Relaxed surfaces of Ni2RhO4 (Imma)

Miller indices refer to the conventional cell with roughly a = 5.9 Å, b = 5.9 Å, c = 8.3 Å. A slab's termination, or an adsorbate's site, needn't be the most stable one. Unless it was free, the lattice is the bulk crystal's, which may come from another functional.

A (101) slab (16 Ni, 32 O and 8 Rh atoms, net moment 7.4 μB), relaxed in r2SCAN:
56
Lattice="5.8833 0 0 -0.0458 10.2164 0 0 0 23.8924" pbc="T T F"
Ni 4.496 0.926 7.322
Ni 4.411 4.35 8.047
Ni 1.451 9.315 8.003
O 3.077 0.086 8.292
O 5.863 0.106 8.326
O 4.456 2.512 8.327
O 0.103 5.179 8.44
O 1.497 2.597 8.546
O 2.907 5.219 8.515
O 1.547 7.606 8.515
O 4.407 7.67 8.556
Rh 2.967 1.742 9.54
Ni 0.061 1.759 9.549
Rh 1.499 4.304 9.529
Rh 0.025 6.836 9.53
Ni 2.963 6.837 9.543
Rh 4.412 9.377 9.54
O 4.489 0.907 10.593
O 1.535 6.019 10.644
O 1.511 0.974 10.699
O 0.107 3.389 10.696
O 2.876 3.368 10.725
O 4.396 6.095 10.674
O 3.033 8.463 10.685
O 5.786 8.495 10.727
Ni 4.447 4.293 11.332
Ni 1.484 9.4 11.359
Ni 1.454 2.561 11.945
Ni 4.383 7.656 11.947
Ni 4.354 0.816 12.533
Ni 1.391 5.924 12.561
O 0.052 1.722 13.166
O 2.805 1.753 13.207
O 1.441 4.121 13.219
O 4.302 4.197 13.249
O 2.961 6.849 13.168
O 5.73 6.827 13.196
O 4.326 9.243 13.194
O 1.349 9.309 13.3
Ni 2.875 3.379 14.35
Ni 5.777 8.458 14.343
Rh 1.425 0.84 14.352
Rh 5.812 3.381 14.363
Rh 4.338 5.912 14.363
Rh 2.871 8.475 14.352
O 1.43 2.547 15.337
O 4.341 7.62 15.346
O 4.29 2.611 15.378
O 2.93 4.997 15.377
O 5.735 5.037 15.453
O 1.381 7.705 15.565
O -0.026 10.111 15.566
O 2.761 10.13 15.601
Ni 1.426 5.867 15.845
Ni 4.387 0.901 15.89
Ni 1.341 9.291 16.571

A (101) slab with H2O added as an adsorbate (2 H, 32 Ni, 65 O and 16 Rh atoms, net moment 13.7 μB), relaxed in r2SCAN with the first 58 atoms held:
115
Lattice="5.8375 10.2164 0 -11.7666 0 0 0 0 23.8924" pbc="T T F"
Ni -7.27 0.926 6.072
Ni -1.387 0.926 6.072
Ni -7.355 4.35 6.797
Ni -1.472 4.35 6.797
Ni -4.433 9.315 6.753
Ni 1.451 9.315 6.753
O -8.69 0.086 7.042
O -2.807 0.086 7.042
O -5.904 0.106 7.076
O -0.02 0.106 7.076
O -7.31 2.512 7.077
O -1.427 2.512 7.077
O -5.781 5.179 7.19
O 0.103 5.179 7.19
O -10.27 2.597 7.296
O -4.386 2.597 7.296
O -2.976 5.219 7.265
O 2.907 5.219 7.265
O -4.336 7.606 7.265
O 1.547 7.606 7.265
O -7.359 7.67 7.306
O -1.476 7.67 7.306
Rh -8.8 1.742 8.29
Rh -2.916 1.742 8.29
Ni -5.823 1.759 8.299
Ni 0.061 1.759 8.299
Rh -4.384 4.304 8.279
Rh 1.499 4.304 8.279
Rh -5.858 6.836 8.28
Ni -2.921 6.837 8.293
Rh 0.025 6.836 8.28
Ni 2.963 6.837 8.293
Rh -1.471 9.377 8.29
Rh 4.412 9.377 8.29
O -7.278 0.907 9.343
O -1.394 0.907 9.343
O -10.256 0.974 9.449
O -4.372 0.974 9.449
O -5.776 3.389 9.446
O 0.107 3.389 9.446
O -4.348 6.019 9.394
O 1.535 6.019 9.394
O -7.37 6.095 9.424
O -1.487 6.095 9.424
O -2.85 8.463 9.435
O 3.033 8.463 9.435
O -8.89 3.368 9.475
O -3.007 3.368 9.475
O -5.981 8.495 9.477
O -0.098 8.495 9.477
Ni -7.32 4.293 10.082
Ni -1.437 4.293 10.082
Ni -4.4 9.4 10.109
Ni 1.484 9.4 10.109
Ni -4.429 2.561 10.695
Ni 1.454 2.561 10.695
Ni -7.383 7.656 10.697
Ni -1.5 7.656 10.697
Ni -7.422 0.818 11.278
Ni -1.536 0.823 11.288
Ni -4.493 5.899 11.322
Ni 1.394 5.935 11.307
O -5.852 1.733 11.914
O 0.047 1.735 11.918
O -6.037 6.822 11.95
O -2.917 6.839 11.923
O 2.961 6.845 11.919
O -1.57 9.242 11.93
O 4.333 9.238 11.929
O -8.965 1.758 11.954
O -3.081 1.764 11.972
O -4.451 4.101 12.008
O 1.454 4.128 11.953
O -7.454 4.197 12.007
O -1.553 4.223 11.969
O -0.138 6.86 11.958
O -4.544 9.309 12.048
O 1.346 9.301 12.019
Rh -10.346 0.845 13.098
Rh -4.47 0.826 13.068
Ni -8.9 3.392 13.102
Rh -5.972 3.375 13.136
Ni -3.003 3.379 13.13
Rh -0.058 3.403 13.1
Rh -7.434 5.918 13.116
Rh -1.531 5.921 13.106
Ni -5.991 8.459 13.088
Rh -3.015 8.474 13.097
Ni -0.104 8.468 13.093
Rh 2.869 8.489 13.094
O -7.506 2.619 14.146
O -1.565 2.633 14.131
O 1.432 2.554 14.083
O -8.865 5.024 14.122
O -2.934 5.021 14.125
O -1.538 7.641 14.098
O 4.34 7.634 14.09
O -4.499 2.481 14.182
O -6.042 5.042 14.216
O -0.12 5.072 14.157
O -0.065 10.08 14.212
O -4.506 7.704 14.308
O -5.911 10.114 14.303
O -3.134 10.128 14.338
O 2.778 10.137 14.271
O 1.384 7.808 14.369
Ni -7.385 0.893 14.58
Ni -1.499 0.911 14.615
Ni -4.46 5.858 14.591
Ni 1.434 5.964 14.581
Ni -4.551 9.289 15.313
Ni 1.334 9.466 15.391
H -4.473 1.725 15.569
O -4.43 1.04 16.342
H -5.107 1.305 16.972

A (101) slab with NH3 added as an adsorbate (3 H, 1 N, 32 Ni, 64 O and 16 Rh atoms, net moment 14.7 μB), relaxed in r2SCAN with the first 58 atoms held:
116
Lattice="5.8375 10.2164 0 -11.7666 0 0 0 0 23.8924" pbc="T T F"
Ni -7.27 0.926 6.072
Ni -1.387 0.926 6.072
Ni -7.355 4.35 6.797
Ni -1.472 4.35 6.797
Ni -4.433 9.315 6.753
Ni 1.451 9.315 6.753
O -8.69 0.086 7.042
O -2.807 0.086 7.042
O -5.904 0.106 7.076
O -0.02 0.106 7.076
O -7.31 2.512 7.077
O -1.427 2.512 7.077
O -5.781 5.179 7.19
O 0.103 5.179 7.19
O -10.27 2.597 7.296
O -4.386 2.597 7.296
O -2.976 5.219 7.265
O 2.907 5.219 7.265
O -4.336 7.606 7.265
O 1.547 7.606 7.265
O -7.359 7.67 7.306
O -1.476 7.67 7.306
Rh -8.8 1.742 8.29
Rh -2.916 1.742 8.29
Ni -5.823 1.759 8.299
Ni 0.061 1.759 8.299
Rh -4.384 4.304 8.279
Rh 1.499 4.304 8.279
Rh -5.858 6.836 8.28
Ni -2.921 6.837 8.293
Rh 0.025 6.836 8.28
Ni 2.963 6.837 8.293
Rh -1.471 9.377 8.29
Rh 4.412 9.377 8.29
O -7.278 0.907 9.343
O -1.394 0.907 9.343
O -10.256 0.974 9.449
O -4.372 0.974 9.449
O -5.776 3.389 9.446
O 0.107 3.389 9.446
O -4.348 6.019 9.394
O 1.535 6.019 9.394
O -7.37 6.095 9.424
O -1.487 6.095 9.424
O -2.85 8.463 9.435
O 3.033 8.463 9.435
O -8.89 3.368 9.475
O -3.007 3.368 9.475
O -5.981 8.495 9.477
O -0.098 8.495 9.477
Ni -7.32 4.293 10.082
Ni -1.437 4.293 10.082
Ni -4.4 9.4 10.109
Ni 1.484 9.4 10.109
Ni -4.429 2.561 10.695
Ni 1.454 2.561 10.695
Ni -7.383 7.656 10.697
Ni -1.5 7.656 10.697
Ni -7.416 0.823 11.284
Ni -1.533 0.818 11.28
Ni -4.491 5.931 11.311
Ni 1.392 5.912 11.315
O -5.834 1.731 11.915
O 0.041 1.729 11.914
O -2.922 6.847 11.919
O -0.154 6.823 11.947
O 2.964 6.844 11.916
O -1.552 9.242 11.93
O 4.323 9.241 11.935
O -8.964 1.759 11.966
O -3.08 1.756 11.952
O -4.438 4.126 11.962
O 1.433 4.113 11.988
O -7.444 4.218 11.982
O -1.576 4.201 12.005
O -6.028 6.848 11.955
O -4.535 9.307 12.029
O 1.348 9.308 12.045
Rh -10.348 0.83 13.086
Rh -4.46 0.843 13.095
Ni -8.891 3.38 13.118
Rh -5.947 3.396 13.109
Ni -3.015 3.39 13.103
Rh -0.081 3.379 13.124
Rh -7.42 5.918 13.113
Rh -1.549 5.917 13.117
Ni -5.985 8.466 13.095
Rh -3.012 8.488 13.096
Ni -0.105 8.456 13.085
Rh 2.871 8.473 13.095
O -4.455 2.548 14.084
O 1.397 2.509 14.141
O -7.461 2.622 14.135
O -1.61 2.614 14.139
O -8.826 5.007 14.134
O -2.972 5.02 14.128
O -1.544 7.632 14.092
O 4.344 7.63 14.095
O -0.156 5.039 14.217
O -6.011 5.055 14.198
O -5.929 10.083 14.244
O 1.383 7.701 14.308
O -4.504 7.784 14.342
O -3.11 10.132 14.295
O -0.023 10.105 14.3
O 2.755 10.129 14.338
Ni -7.375 0.9 14.589
Ni -1.493 0.891 14.573
Ni -4.454 5.941 14.581
Ni 1.425 5.863 14.587
Ni 1.34 9.287 15.307
Ni -4.542 9.38 15.421
H -10.377 1.556 15.883
N -10.398 0.801 16.593
H -9.597 0.942 17.2
H 0.539 0.949 17.157
